Relaxed structures: amorphous Sn55Zn25Si20 oxide

A learned potential made each cell by melting and quenching, and DFT then relaxed it at 0 K.

A cell of the glass, with its volume free (O63Si7Sn20Zn9), relaxed in r2SCAN+rVV10:
99
Lattice="10.885 0 0 0 10.885 0 0 0 10.885" pbc="T T T"
O 8.509 4.521 0.113
O 3.714 1.839 0.535
Zn 9.577 6.202 0.665
O 7.887 9.338 0.68
O 1.084 7.928 0.802
O 1.128 3.55 0.984
Sn 1.897 1.74 1.227
O 3.057 10.047 1.189
Zn 5.089 3.17 1.265
O 5.684 5.13 1.277
O 9.739 1.902 1.609
O 7.065 2.44 1.719
Sn 4.746 8.899 1.699
O 5.479 10.756 1.778
Sn 8.669 3.604 1.986
O 8.377 6.876 2.015
Sn 1.272 9.414 1.996
O 3.637 7.355 2.108
O 10.159 9.75 2.26
O 10.208 4.887 2.372
O 1.119 0.473 2.539
Sn 8.326 8.878 2.584
O 6.344 8.194 2.676
Sn 6.472 6.137 2.773
Sn 6.429 1.085 3.02
O 2.314 2.732 3.002
O 4.85 2.409 3.082
Zn 0.951 4.144 3.111
Sn 10.071 0.742 3.258
O 8.103 10.853 3.251
O 7.715 4.704 3.429
Zn 9.421 6.058 3.67
O 1.438 8.558 3.812
Sn 2.975 7.192 3.949
Si 3.505 2.275 3.994
O 1.988 5.509 3.99
O 10.456 2.593 4.163
O 9.212 7.991 4.226
O 3.297 0.675 4.317
O 5.196 6.332 4.323
O 4.173 9.034 4.492
O 6.561 1.481 4.94
O 10.538 0.223 5.15
O 3.485 3.159 5.315
Si 3.596 10.342 5.331
O 6.912 8.84 5.41
Zn 0.469 9.384 5.371
O 9.39 5.871 5.646
Zn 2.593 4.923 5.788
Sn 5.32 7.701 5.847
O 3.263 7.005 5.958
Sn 0.104 2.105 6.092
O 0.699 4.275 6.103
Sn 8.376 7.65 6.069
O 2.291 9.88 6.206
O 4.844 10.826 6.26
Si 6.071 0.99 6.369
Si 10.157 4.834 6.642
O 9.769 8.889 6.82
O 9.478 3.317 6.932
O 1.817 1.756 7.155
Zn 3.563 2.644 7.224
O 6.782 6.895 7.167
O 7.394 0.631 7.284
O 5.472 2.182 7.356
Zn 2.718 8.37 7.486
O 3.383 4.578 7.57
O 4.67 8.53 7.619
O 10.492 0.785 7.715
Sn 8.944 10.436 7.81
O 10.003 5.541 8.101
Sn 1.417 0.356 8.637
O 7.33 4.177 8.599
O 2.287 6.781 8.705
O 1.234 9.181 8.654
O 7.663 9.049 8.821
O 3.35 0.335 8.935
Si 3.309 5.486 8.883
Sn 6.639 2.209 9.032
Sn 5.914 7.912 9.001
Sn 9.284 3.868 9.055
O 4.782 6.078 9.313
O 0.299 3.351 9.421
O 8.609 2.019 9.526
O 9.556 10.25 9.748
Sn 0.768 7.595 9.807
O 6.163 0.522 9.862
O 2.678 4.579 10.074
O 5.502 3.35 10.232
Sn 6.443 5.104 10.244
O 9.655 7.711 10.162
Si 8.607 8.964 10.211
O 7.095 6.948 10.254
Si 1.126 4.301 10.447
O 4.943 8.956 10.539
Sn 4.403 0.121 10.592
O 0.899 0.798 10.573
O 0.346 5.72 10.555
Zn 9.791 1.05 10.742

A cell of the glass, with its volume free (O63Si7Sn20Zn9), relaxed in r2SCAN+rVV10:
99
Lattice="10.7531 0 0 0 10.7531 0 0 0 10.7531" pbc="T T T"
O 2.802 1.631 0.169
O 0.743 5.914 0.395
O 3.319 6.544 0.383
O 0.14 8.461 0.386
Sn 9.469 9.892 0.662
Sn 7.969 6.441 0.781
O 7.622 0.012 0.93
Si 3.881 0.597 0.918
Sn 1.417 3.194 1.036
Zn 9.207 2.778 1.29
O 7.643 4.324 1.253
Si 0.329 7.155 1.346
O 3.242 9.975 1.516
O 9.883 0.883 1.771
O 4.714 1.468 2.009
O 9.603 6.739 1.955
O 2.786 4.219 2.059
Zn 2.852 6.038 2.217
O 10.544 3.873 2.355
O 6.982 7.083 2.391
O 1.967 1.896 2.538
O 1.466 7.435 2.491
O 9.097 9.278 2.641
Si 6.994 3.835 2.711
O 7.642 2.362 2.777
O 5.403 4.226 2.804
Sn 8.224 0.415 3.004
Sn 3.773 2.768 3.106
O 4.012 7.16 3.241
Sn 2.881 8.977 3.175
Zn 0.598 0.969 3.411
O 6.653 10.212 3.638
Sn 5.704 6.274 3.807
Sn 8.469 7.741 3.781
O 1.296 9.919 3.844
O 7.488 4.862 3.91
Sn 10.451 4.366 4.26
O 9.632 0.685 4.427
O 4.21 9.628 4.477
O 5.099 1.412 4.597
O 9.737 6.366 4.587
Si 5.493 10.565 4.723
O 3.574 3.664 4.829
O 6.838 7.479 4.938
O 0.646 2.646 4.959
O 8.978 3.407 5.316
Zn 0.077 9.587 5.258
O 9.032 8.887 5.387
O 0.955 5.202 5.595
O 5.536 5.318 5.624
O 2.814 1.382 6.011
Sn 7.439 4.491 6.05
Sn 9.939 1.763 6.132
Zn 1.968 3.635 6.122
Sn 4.512 2.488 6.209
O 1.09 8.053 6.231
O 6.15 10.348 6.222
O 6.565 2.74 6.438
Sn 10.52 6.548 6.573
O 3.608 7.373 6.561
O 0.506 0.208 6.66
Sn 7.784 9.313 6.916
O 8.493 0.591 6.962
O 8.834 5.516 7.035
Si 2.067 0.494 7.097
Sn 5.218 6.486 7.238
Si 2.42 8.253 7.188
O 2.786 9.808 7.273
O 3.413 3.702 7.482
O 6.685 7.758 7.726
O 10.329 2.71 7.832
O 9.503 8.054 7.843
Sn 6.898 1.333 7.963
O 4.89 1.521 8.015
O 6.458 5.014 7.97
O 0.469 5.64 8.319
O 1.999 1.298 8.512
Zn 8.163 6.724 8.484
O 1.899 7.856 8.721
O 7.146 10.229 8.74
O 4.135 6.181 8.916
Zn 10.025 4.21 9.007
Zn 0.133 8.777 9.062
Zn 0.099 1.452 9.222
Sn 3.507 2.576 9.217
O 7.724 2.576 9.291
Sn 2.021 5.937 9.575
O 10.192 10.482 9.658
Sn 6.668 4.162 9.824
O 8.499 5.379 9.859
O 2.171 3.976 9.973
O 4.947 3.429 10.283
O 5.06 8.328 10.288
Si 4.699 6.797 10.35
O 4.949 0.262 10.498
Sn 6.413 9.698 10.498
O 10.537 2.901 10.603
O 6.062 5.976 10.727
O 8.044 8.304 10.666

A cell of the glass, with its volume free (O63Si7Sn20Zn9), relaxed in r2SCAN+rVV10:
99
Lattice="10.6559 0 0 0 10.6559 0 0 0 10.6559" pbc="T T T"
O 10.18 3.644 0.144
O 10.425 8.55 0.06
Zn 3.42 1.027 0.463
Sn 1.408 3.501 0.461
O 6.845 10.593 0.469
O 7.241 8.072 0.631
O 3.754 8.069 0.795
O 6.455 3.041 1.159
Sn 5.523 9.124 1.162
O 1.662 1.628 1.254
Sn 7.766 1.578 1.302
O 1.328 7.012 1.336
O 9.205 0.004 1.381
O 3.671 5.287 1.532
Si 5.1 3.953 1.612
Si 0.334 8.255 1.553
O 4.295 10.528 2.002
Sn 0.193 0.763 2.235
O 1.117 9.577 2.199
O 9.397 2.396 2.321
O 1.278 4.209 2.318
O 4.281 2.742 2.424
O 5.92 5.073 2.503
Zn 7.714 7.654 2.462
O 9.72 7.944 2.503
Sn 2.236 5.964 2.769
O 5.767 8.038 2.829
Zn 2.855 9.371 3.233
O 7.092 1.187 3.266
O 8.206 5.979 3.419
Sn 4.854 1.127 3.614
Si 6.819 5.215 3.825
O 2.978 7.562 3.838
O 2.863 0.452 4.153
O 0.04 1.183 4.198
Sn 8.801 2.566 4.19
O 0.655 6.123 4.194
O 7.191 3.771 4.44
Zn 1.07 4.101 4.426
O 2.923 4.862 4.404
Sn 9.645 7.204 4.411
O 7.885 8.455 4.438
O 5.604 10.145 4.713
Zn 7.563 10.501 4.836
Sn 5.813 8.14 4.866
O 6.001 6.024 4.985
O 9.933 3.895 5.112
O 0.058 8.755 5.174
O 5.064 2.13 5.404
Sn 1.414 0.673 5.613
Sn 2.795 6.395 5.657
O 8.1 1.779 5.824
O 4.328 7.577 6.175
Zn 6.621 3.082 6.271
O 9.146 6.53 6.309
O 2.628 2.049 6.442
O 8.588 10.125 6.443
Si 0.829 8.567 6.595
O 1.961 9.72 6.635
Si 4.205 1.722 6.74
O 1.249 4.354 6.692
O 1.381 7.065 6.792
O 6.648 7.785 6.835
Sn 10.008 4.804 6.954
O 0.206 1.169 7.137
Sn 5.501 6.15 7.241
O 4.498 0.248 7.298
O 3.638 5.328 7.253
Sn 8.457 8.372 7.337
O 6.534 4.474 7.604
Sn 8.876 1.128 7.65
O 4.421 2.876 7.895
O 10.467 8.639 7.863
O 6.839 1.746 8.026
Sn 2.564 3.71 8.02
O 9.207 3.241 8.05
O 7.394 9.774 8.688
Sn 5.74 0.186 8.834
O 10.082 5.324 8.9
Zn 0.975 0.578 8.958
O 5.367 6.6 9.243
O 8.597 7.615 9.178
O 9.702 0.271 9.317
Zn 0.007 7.164 9.268
O 2.588 7.56 9.309
O 1.844 2.366 9.381
Sn 6.27 3.218 9.506
Si 9.12 3.908 9.633
O 2.261 4.843 9.776
O 4.786 9.348 9.769
O 7.73 4.751 9.954
Zn 7.199 6.564 9.975
Si 3.207 8.866 10.029
O 2.347 10.223 10.047
O 4.989 1.56 10.071
O 8.165 2.377 10.094
Sn 3.733 6.109 10.327
Sn 8.61 9.496 10.334
O 4.895 4.287 10.556

A cell of the glass, with its volume free (O63Si7Sn20Zn9), relaxed in r2SCAN+rVV10:
99
Lattice="10.6806 0 0 0 10.6806 0 0 0 10.6806" pbc="T T T"
Sn 5.991 8.463 0.022
O 3.68 1.416 0.121
O 6.329 2.126 0.081
O 9.602 3.162 0.09
O 9.241 8.806 0.148
Sn 4.676 3.257 0.184
O 7.836 4.954 0.179
Sn 1.374 4.9 0.562
Sn 8.641 6.848 0.585
Sn 1.62 0.919 0.714
O 4.164 9.24 0.778
O 6.443 10.225 1.051
Sn 8.48 10.457 1.105
O 1.927 6.882 1.175
O 1.184 2.934 1.256
Zn 7.225 3.463 1.434
O 6.948 7.514 1.538
Sn 4.605 0.236 1.803
O 10.474 0.623 1.774
O 5.446 4.148 1.837
Sn 9.944 2.622 2.007
O 8.158 1.635 2.093
O 2.667 0.437 2.336
O 9.448 6.884 2.427
O 0.97 9.068 2.53
O 0.855 5.023 2.573
O 8.775 4.123 2.749
O 5.308 1.699 2.863
O 3.035 3.517 2.857
Sn 0.693 7.129 2.858
O 8.504 9.617 2.955
Si 1.578 3.776 3.433
Zn 7.768 7.71 3.354
Zn 7.049 1.418 3.645
O 4.546 9.803 3.646
Sn 4.8 3.547 3.746
Zn 2.557 9.589 3.71
Sn 10.317 10.008 3.704
O 0.382 2.68 3.752
O 2.212 7.259 4.12
O 6.817 3.298 4.232
Si 8.025 4.407 4.167
O 7.312 5.862 4.173
O 4.422 5.568 4.693
O 10.231 8.142 4.688
O 6.254 8.133 4.777
Si 5.524 9.57 4.907
O 6.736 0.039 5.021
O 1.683 4.394 4.953
O 1.202 10.301 4.991
O 9.346 0.614 5.054
O 4.19 2.591 5.38
O 8.927 4.205 5.499
Sn 2.613 6.046 5.638
Zn 0.026 3.717 5.701
Sn 6.008 6.308 5.727
Si 8.115 0.095 6.019
Zn 0.461 0.831 6.319
O 4.669 9.641 6.284
O 2.517 8.083 6.547
Sn 0.412 8.416 6.461
O 8.403 9.275 6.504
O 6.062 4.468 6.608
O 0.709 6.272 6.596
O 7.564 6.609 6.914
O 7.941 1.137 7.18
O 0.452 2.542 7.153
Sn 4.599 3.184 7.195
Zn 7.885 4.456 7.206
O 3.255 4.939 7.223
Si 3.875 8.633 7.279
O 4.762 7.229 7.387
O 0.385 10.059 7.579
O 5.338 1.486 8.096
O 2.905 2.319 8.13
Sn 7.881 8.173 8.067
O 9.941 7.797 8.2
Si 1.349 2.662 8.523
O 9.294 4.911 8.528
Sn 0.255 6.03 8.553
O 3.538 9.392 8.672
Zn 3.759 0.632 8.844
O 7.742 3.143 8.793
Sn 3.905 5.783 8.925
Sn 7.114 1.213 9.015
O 5.07 4.144 9.049
O 6.622 9.599 8.984
O 1.166 4.197 9.127
O 2.092 6.845 9.104
Zn 10.36 9.932 9.4
O 0.945 1.51 9.577
O 7.326 7.177 9.68
Si 8.664 4.023 9.791
O 8.783 0.533 9.941
O 4.473 7.188 10.185
Sn 2.659 8.25 10.541
O 1.402 9.779 10.463
O 10.465 6.007 10.565
O 3.246 4.679 10.667

A cell of the glass, with its volume free (O63Si7Sn20Zn9), relaxed in r2SCAN+rVV10:
99
Lattice="10.7628 0 0 0 10.7628 0 0 0 10.7628" pbc="T T T"
O 5.132 2.993 0.06
Sn 10.143 9.833 0.213
O 7.808 2.817 0.431
Si 4.062 8.675 0.404
O 5.717 8.412 0.461
Zn 1.037 3.225 0.593
Sn 4.111 1.215 0.839
Sn 7.078 9.828 1.026
O 3.675 10.098 1.139
O 5.307 5.372 1.177
O 10.294 8.035 1.219
Sn 3.356 5.786 1.297
Zn 6.567 6.797 1.331
O 10.283 4.138 1.399
O 1.418 6.357 1.394
O 7.851 5.208 1.46
O 2.289 1.99 1.575
O 8.797 10.697 1.592
O 0.962 10.042 1.711
Sn 6.297 3.616 1.767
O 3.663 7.785 1.84
O 7.857 8.056 2.011
Zn 1.737 8.3 2.134
O 5.252 1.886 2.335
Si 9.381 7.836 2.557
Sn 1.452 0.775 2.915
Sn 9.211 4.588 3.013
O 3.141 4.793 3.005
O 6.26 9.976 2.951
O 7.829 2.995 3.062
O 9.741 6.477 3.328
O 10.397 1.566 3.442
Zn 9.003 0.151 3.497
O 5.595 4.194 3.7
O 9.83 8.962 3.684
Zn 5.112 0.738 3.9
O 3.218 0.17 3.978
O 1.989 7.795 4.004
Si 4.257 5.045 4.133
O 4.698 6.599 4.259
Si 6.683 9.327 4.428
O 10.457 4.036 4.526
O 7.934 5.024 4.645
O 7.272 7.835 4.597
O 0.885 10.591 4.751
Sn 7.012 3.254 4.921
Sn 0.56 8.653 5.048
O 7.748 10.439 4.978
Sn 3.727 8.096 5.086
O 1.915 1.901 5.198
O 5.233 9.395 5.197
O 5.639 1.908 5.436
Sn 10.58 2.048 5.433
Si 2.421 0.234 5.503
O 3.852 4.469 5.605
O 8.495 2.176 5.731
O 1.327 5.666 5.795
Sn 7.779 6.528 5.941
Si 10.748 4.801 5.956
O 2.483 9.376 6.045
Zn 3.725 2.607 6.125
O 9.649 5.87 6.538
Zn 7.434 0.702 6.668
O 10.513 8.63 6.735
O 3.424 0.752 6.766
O 10.747 3.495 6.92
O 6.533 5.283 6.864
O 3.711 7.1 6.863
O 10.684 0.799 6.998
Sn 2.748 5.382 7.141
O 8.198 7.671 7.548
O 2.623 3.476 7.731
O 6.257 10.308 7.792
Sn 10.113 7.277 8.061
O 5.3 2.203 8.292
Sn 4.49 0.247 8.395
O 8.218 1.569 8.431
O 1.29 6.264 8.402
Si 6.171 5.49 8.452
Sn 10.219 1.797 8.597
O 4.576 5.038 8.596
Zn 4.213 7.649 8.608
Zn 7.101 8.785 8.708
O 6.074 7.041 8.91
O 7.191 4.506 9.304
Sn 3.743 3.35 9.357
O 0.261 8.506 9.528
O 4.06 9.375 9.455
O 3.284 1.362 9.726
Sn 6.783 2.144 9.656
O 10.468 3.395 9.723
O 9.796 6.146 9.815
O 0.035 0.703 10.123
O 8.254 9.391 10.159
Sn 1.002 6.803 10.323
O 3.216 7.308 10.319
Sn 8.955 4.458 10.593
O 6 0.497 10.677
O 2.577 4.371 10.687
